Relaxed structures from a DFT study of a free-standing (011) film of 12 cation layers cut from antipolar orthorhombic (Pbca) ZrO2; indexed on a 10.1 × 5.3 × 5.1 Å cell, bare

They can include metastable forms, forms that only their symmetry keeps from distorting, and reference structures, such as a clean host or a free molecule. Many lattices were held, and may come from another functional. Learned potentials proposed many of the starting structures, and made any amorphous part.

A film (96 O and 48 Zr atoms), relaxed in r2SCAN+rVV10:
144
Lattice="7.3182 0 0 0 10.0684 0 0 0 35.7" pbc="T T F"
O 1.305 0.647 7.02
O 1.459 5.96 7.102
O 6.192 3.06 7.577
O 5.07 5.414 7.649
O 4.885 0.444 7.714
Zr 3.263 6.303 7.844
O 5.942 7.958 7.797
Zr 2.93 1.267 7.948
Zr 6.834 1.3 7.947
Zr 6.958 6.293 7.96
O 3.262 3.208 8.141
O 3.104 8.139 8.549
O 1.135 1.959 9.171
Zr 5.06 3.802 9.183
Zr 5.045 8.977 9.327
O 7.046 4.8 9.462
O 3.194 5.34 9.554
O 0.555 7.163 9.601
O 7.034 9.819 9.558
O 3.265 0.237 9.707
O 5.726 2.014 9.843
Zr 1.661 3.762 9.864
Zr 1.6 8.876 9.905
O 5.148 7.153 10.402
O 3.252 2.988 10.804
Zr 6.906 1.171 11.323
Zr 6.912 6.169 11.282
O 5.289 4.785 11.387
O 2.472 7.925 11.447
O 5.188 9.813 11.382
O 1.505 0.219 11.469
O 1.601 5.263 11.501
Zr 3.55 1.171 11.647
O 0.513 2.98 11.563
Zr 3.575 6.151 11.566
O 7.108 7.951 12.296
O 5.241 2.041 12.517
Zr 1.499 3.871 13.191
O 3.455 4.793 13.231
O 7.06 5.275 13.231
O 4.409 7.134 13.225
Zr 1.493 8.906 13.19
O 7.156 0.223 13.322
O 2.486 2.084 13.344
O 3.49 9.822 13.333
Zr 5.424 3.866 13.387
Zr 5.433 8.911 13.365
O 1.685 7.131 14.171
O 7.137 2.958 14.272
Zr 3.393 1.168 15.016
Zr 3.422 6.193 14.973
O 5.318 0.22 15.063
O 4.412 2.932 15.133
O 1.756 4.806 15.141
O 5.391 5.263 15.146
O 6.304 7.957 15.065
O 1.641 9.84 15.088
Zr 7.295 1.173 15.249
Zr 0.007 6.191 15.215
O 3.578 7.959 15.986
O 1.71 2.101 16.075
Zr 5.28 3.874 16.818
Zr 5.306 8.906 16.793
O 7.216 4.804 16.887
O 3.543 5.264 16.904
O 0.866 7.143 16.915
O 3.642 0.224 16.977
O 6.301 2.105 16.963
O 7.283 9.84 16.987
Zr 1.88 3.869 17.082
Zr 1.9 8.904 17.053
O 5.469 7.14 17.818
O 3.608 2.928 17.886
Zr 7.196 6.199 18.622
O 1.792 0.228 18.717
Zr 7.174 1.165 18.651
O 2.775 7.963 18.74
O 5.434 9.845 18.727
O 0.892 2.926 18.79
O 5.534 4.804 18.801
O 1.861 5.265 18.818
Zr 3.769 1.163 18.911
Zr 3.798 6.195 18.887
O 0.049 7.968 19.629
O 5.498 2.109 19.719
Zr 1.75 3.877 20.49
Zr 1.783 8.895 20.455
O 0.116 0.228 20.615
O 2.772 2.112 20.639
O 3.684 4.805 20.559
O 0 5.262 20.564
O 4.663 7.137 20.572
O 3.759 9.848 20.641
Zr 5.653 3.875 20.733
Zr 5.684 8.901 20.687
O 1.938 7.111 21.434
O 0.073 2.937 21.533
Zr 3.644 1.158 22.339
Zr 3.65 6.202 22.319
O 5.586 0.247 22.371
O 6.589 7.985 22.359
O 1.92 9.847 22.382
Zr 0.264 1.162 22.514
O 4.667 2.935 22.479
O 2.013 4.794 22.474
O 5.62 5.276 22.475
Zr 0.256 6.198 22.515
O 3.834 8.027 23.188
O 1.967 2.118 23.408
Zr 5.499 3.919 24.14
O 1.241 7.089 24.143
Zr 5.525 8.897 24.056
O 0.154 4.805 24.206
O 0.252 9.849 24.235
O 3.887 0.256 24.321
O 6.602 2.144 24.257
O 3.783 5.284 24.318
Zr 2.162 3.9 24.422
Zr 2.169 8.897 24.38
O 5.823 7.08 24.897
O 3.926 2.916 25.3
Zr 0.156 1.193 25.799
Zr 0.09 6.307 25.843
O 3.344 8.056 25.863
O 5.808 9.831 25.996
O 2.04 0.25 26.145
O 1.204 2.903 26.103
O 5.875 4.73 26.155
O 2.025 5.269 26.245
Zr 4.029 1.091 26.374
Zr 4.006 6.269 26.529
O 0.617 8.109 26.538
O 5.969 1.928 27.152
O 5.805 6.867 27.564
Zr 2.111 3.774 27.745
Zr 2.235 8.774 27.757
Zr 6.14 8.807 27.757
O 3.14 2.116 27.907
Zr 5.799 3.761 27.863
O 4.186 9.628 27.989
O 3.996 4.659 28.059
O 2.875 7.014 28.132
O 0.287 4.103 28.6
O 0.448 9.437 28.68

A film (96 O and 48 Zr atoms), relaxed in r2SCAN+rVV10:
144
Lattice="7.3182 0 0 0 10.0684 0 0 0 35.9" pbc="T T F"
O 1.31 0.658 7.008
O 1.459 5.965 7.086
O 6.199 3.074 7.567
O 5.072 5.423 7.638
O 4.89 0.455 7.695
Zr 3.263 6.308 7.827
O 5.95 7.967 7.78
Zr 2.936 1.277 7.934
Zr 6.838 1.313 7.934
Zr 6.961 6.299 7.947
O 3.266 3.218 8.13
O 3.109 8.147 8.527
O 1.138 1.967 9.162
Zr 5.063 3.813 9.175
Zr 5.051 8.984 9.307
O 7.051 4.808 9.451
O 3.195 5.349 9.54
O 7.038 9.827 9.54
O 0.561 7.171 9.586
O 3.272 0.244 9.689
O 5.728 2.022 9.829
Zr 1.664 3.77 9.853
Zr 1.605 8.884 9.884
O 5.154 7.161 10.385
O 3.258 2.997 10.791
Zr 6.912 1.178 11.306
Zr 6.917 6.178 11.268
O 5.293 4.793 11.369
O 2.477 7.934 11.428
O 5.194 9.82 11.365
O 1.51 0.226 11.45
O 0.517 2.988 11.55
O 1.606 5.272 11.489
Zr 3.579 6.161 11.549
Zr 3.557 1.178 11.629
O 7.113 7.959 12.281
O 5.247 2.047 12.501
Zr 1.506 3.877 13.177
O 3.461 4.801 13.213
O 7.065 5.282 13.215
O 4.414 7.143 13.208
Zr 1.498 8.914 13.174
O 7.162 0.23 13.306
O 2.492 2.09 13.327
Zr 5.438 8.92 13.348
O 3.494 9.829 13.316
Zr 5.43 3.872 13.368
O 1.69 7.14 14.157
O 7.142 2.965 14.257
O 5.322 0.226 15.046
Zr 3.398 1.174 14.999
Zr 3.429 6.199 14.955
O 6.306 7.963 15.049
O 4.418 2.938 15.112
O 1.762 4.815 15.124
O 5.396 5.27 15.128
O 1.646 9.845 15.073
Zr 7.299 1.179 15.234
Zr 0.011 6.199 15.199
O 3.582 7.961 15.976
O 1.715 2.106 16.053
Zr 5.286 3.877 16.797
Zr 5.312 8.912 16.778
O 6.304 2.107 16.944
O 7.221 4.81 16.867
O 3.549 5.269 16.884
O 0.865 7.151 16.901
O 3.646 0.226 16.959
Zr 1.904 8.908 17.037
O 7.287 9.845 16.973
Zr 1.884 3.875 17.06
O 5.476 7.15 17.809
O 3.612 2.931 17.858
Zr 7.175 1.167 18.641
Zr 7.202 6.2 18.609
O 1.792 0.23 18.7
O 2.763 7.959 18.733
O 5.437 9.839 18.718
O 0.888 2.933 18.762
O 5.54 4.812 18.779
O 1.866 5.268 18.796
Zr 3.775 1.168 18.889
Zr 3.803 6.201 18.862
O 5.502 2.114 19.684
O 0.049 7.957 19.653
Zr 1.776 8.916 20.439
Zr 1.748 3.872 20.462
O 3.685 4.812 20.53
O 0.015 5.272 20.544
O 0.111 0.231 20.613
O 2.774 2.111 20.583
O 4.653 7.15 20.562
O 3.757 9.847 20.633
Zr 5.672 3.876 20.708
Zr 5.691 8.908 20.685
O 0.074 2.931 21.498
O 1.948 7.169 21.506
O 5.579 0.244 22.35
Zr 3.634 1.183 22.306
Zr 3.671 6.174 22.281
O 4.669 2.946 22.403
O 2.001 4.813 22.443
O 6.523 7.951 22.413
O 1.899 9.841 22.368
O 5.653 5.272 22.461
Zr 0.273 6.202 22.523
Zr 0.251 1.183 22.555
O 1.966 2.143 23.316
O 3.871 7.927 23.333
Zr 5.52 3.877 24.116
Zr 5.525 8.975 24.052
O 3.845 0.231 24.236
O 6.565 2.123 24.218
O 0.14 4.823 24.206
O 3.798 5.302 24.23
O 1.095 7.142 24.232
Zr 2.167 8.87 24.295
O 0.222 9.835 24.293
Zr 2.147 3.903 24.38
O 3.854 2.926 25.123
O 5.794 7.454 25.546
O 2.026 0.224 25.946
O 5.619 9.999 25.907
Zr 0.067 1.186 25.979
O 1.12 2.923 26.029
Zr 0.174 6.128 25.996
O 5.721 4.852 26.07
O 2.949 7.9 26.077
O 2.128 5.206 26.18
Zr 3.993 1.277 26.314
Zr 4.014 6.072 26.432
O 5.76 2.225 26.954
O 0.545 7.707 27.285
Zr 5.866 8.645 27.428
Zr 2.041 9.118 27.552
O 0.182 0.031 27.774
O 2.872 1.946 27.811
Zr 1.874 3.675 27.826
O 0.205 5.185 27.782
O 4.017 9.607 27.899
Zr 5.971 3.911 28.006
O 3.89 4.545 28.028
O 4.968 6.977 27.975
O 0.26 3.044 28.892

A film (96 O and 48 Zr atoms), relaxed in r2SCAN+rVV10:
144
Lattice="7.3182 0 0 0 10.0684 0 0 0 35.5" pbc="T T F"
O 1.505 0.524 6.985
O 1.639 6.015 7.056
O 5.129 0.56 7.434
O 0.335 3.305 7.64
O 5.172 4.993 7.622
O 5.61 7.504 7.624
Zr 3.522 6.305 7.692
Zr 3.202 1.179 7.8
Zr 7.147 1.415 7.811
Zr 7.054 6.036 7.83
O 3.3 3.105 8.085
O 3.159 8.14 8.403
Zr 5.142 8.874 9.179
O 1.271 1.648 9.314
O 7.044 9.771 9.288
Zr 4.922 3.862 9.385
O 3.222 5.363 9.408
O 0.467 7.209 9.386
O 5.873 2.114 9.537
Zr 1.535 3.641 9.517
O 6.989 4.837 9.489
O 3.46 0.176 9.555
Zr 1.64 8.878 9.659
O 5.126 7.185 10.346
O 3.279 3.006 10.62
Zr 6.983 1.15 11.104
Zr 6.936 6.191 11.172
O 2.423 7.902 11.25
O 5.276 9.841 11.218
O 1.543 0.15 11.301
O 5.251 4.819 11.3
O 1.585 5.252 11.322
O 0.514 2.976 11.383
Zr 3.509 6.168 11.444
Zr 3.575 1.175 11.483
O 7.111 7.964 12.172
O 5.265 2.082 12.273
Zr 1.499 3.869 12.994
Zr 1.508 8.909 13.02
O 7.19 0.249 13.149
O 3.437 4.795 13.092
O 7.056 5.27 13.087
O 4.377 7.158 13.095
O 2.506 2.084 13.169
Zr 5.452 8.916 13.199
O 3.513 9.831 13.151
Zr 5.423 3.855 13.264
O 1.685 7.121 14.006
O 7.14 2.95 14.103
Zr 3.413 6.189 14.824
O 5.329 0.222 14.892
Zr 3.397 1.16 14.853
O 6.31 7.958 14.909
O 1.66 9.833 14.924
O 4.426 2.922 14.972
O 1.749 4.798 14.987
O 5.391 5.262 15.004
Zr 7.309 1.169 15.083
Zr 0.011 6.188 15.065
O 3.579 7.955 15.843
O 1.72 2.096 15.907
Zr 5.314 8.9 16.631
Zr 5.283 3.87 16.673
O 7.218 4.801 16.738
O 3.652 0.224 16.815
O 6.311 2.105 16.802
O 3.541 5.256 16.753
O 0.872 7.14 16.76
O 7.292 9.839 16.824
Zr 1.88 3.866 16.922
Zr 1.909 8.901 16.897
O 3.611 2.921 17.727
O 5.473 7.137 17.664
Zr 7.179 1.159 18.491
Zr 7.2 6.196 18.471
O 1.798 0.224 18.559
O 0.897 2.918 18.634
O 5.535 4.801 18.648
O 2.777 7.959 18.589
O 5.44 9.839 18.569
O 1.862 5.26 18.665
Zr 3.799 6.192 18.733
Zr 3.774 1.157 18.754
O 0.052 7.964 19.477
O 5.502 2.105 19.558
Zr 1.754 3.87 20.333
Zr 1.786 8.891 20.301
O 3.687 4.8 20.404
O 0.003 5.256 20.409
O 4.666 7.131 20.417
O 0.12 0.224 20.46
O 2.778 2.107 20.484
Zr 5.688 8.896 20.532
O 3.763 9.843 20.485
Zr 5.656 3.869 20.577
O 1.941 7.106 21.28
O 0.075 2.931 21.378
O 5.59 0.24 22.216
Zr 3.647 1.151 22.185
Zr 3.653 6.195 22.163
O 6.592 7.978 22.205
O 1.923 9.84 22.227
O 4.671 2.927 22.324
O 2.017 4.786 22.318
O 5.622 5.269 22.32
Zr 0.266 1.156 22.36
Zr 0.259 6.19 22.36
O 3.837 8.02 23.032
O 1.97 2.111 23.253
Zr 5.527 8.89 23.9
Zr 5.503 3.911 23.985
O 0.157 4.797 24.049
O 1.244 7.08 23.987
O 6.606 2.136 24.105
O 0.255 9.842 24.081
O 3.89 0.248 24.166
O 3.787 5.276 24.164
Zr 2.171 8.89 24.222
Zr 2.165 3.892 24.268
O 5.824 7.072 24.744
O 3.928 2.908 25.146
Zr 0.158 1.184 25.647
Zr 0.094 6.297 25.685
O 3.347 8.046 25.703
O 5.809 9.824 25.84
O 1.206 2.895 25.949
O 2.043 0.242 25.988
O 5.88 4.72 25.999
O 2.027 5.26 26.089
Zr 4.032 1.085 26.221
Zr 4.01 6.259 26.368
O 0.619 8.1 26.376
O 5.97 1.922 27
O 5.808 6.854 27.41
Zr 2.114 3.766 27.591
Zr 2.239 8.763 27.595
Zr 6.142 8.796 27.596
Zr 5.804 3.756 27.711
O 3.14 2.106 27.754
O 4.188 9.618 27.829
O 3.999 4.65 27.904
O 2.878 7.003 27.971
O 0.293 4.095 28.449
O 0.45 9.428 28.515
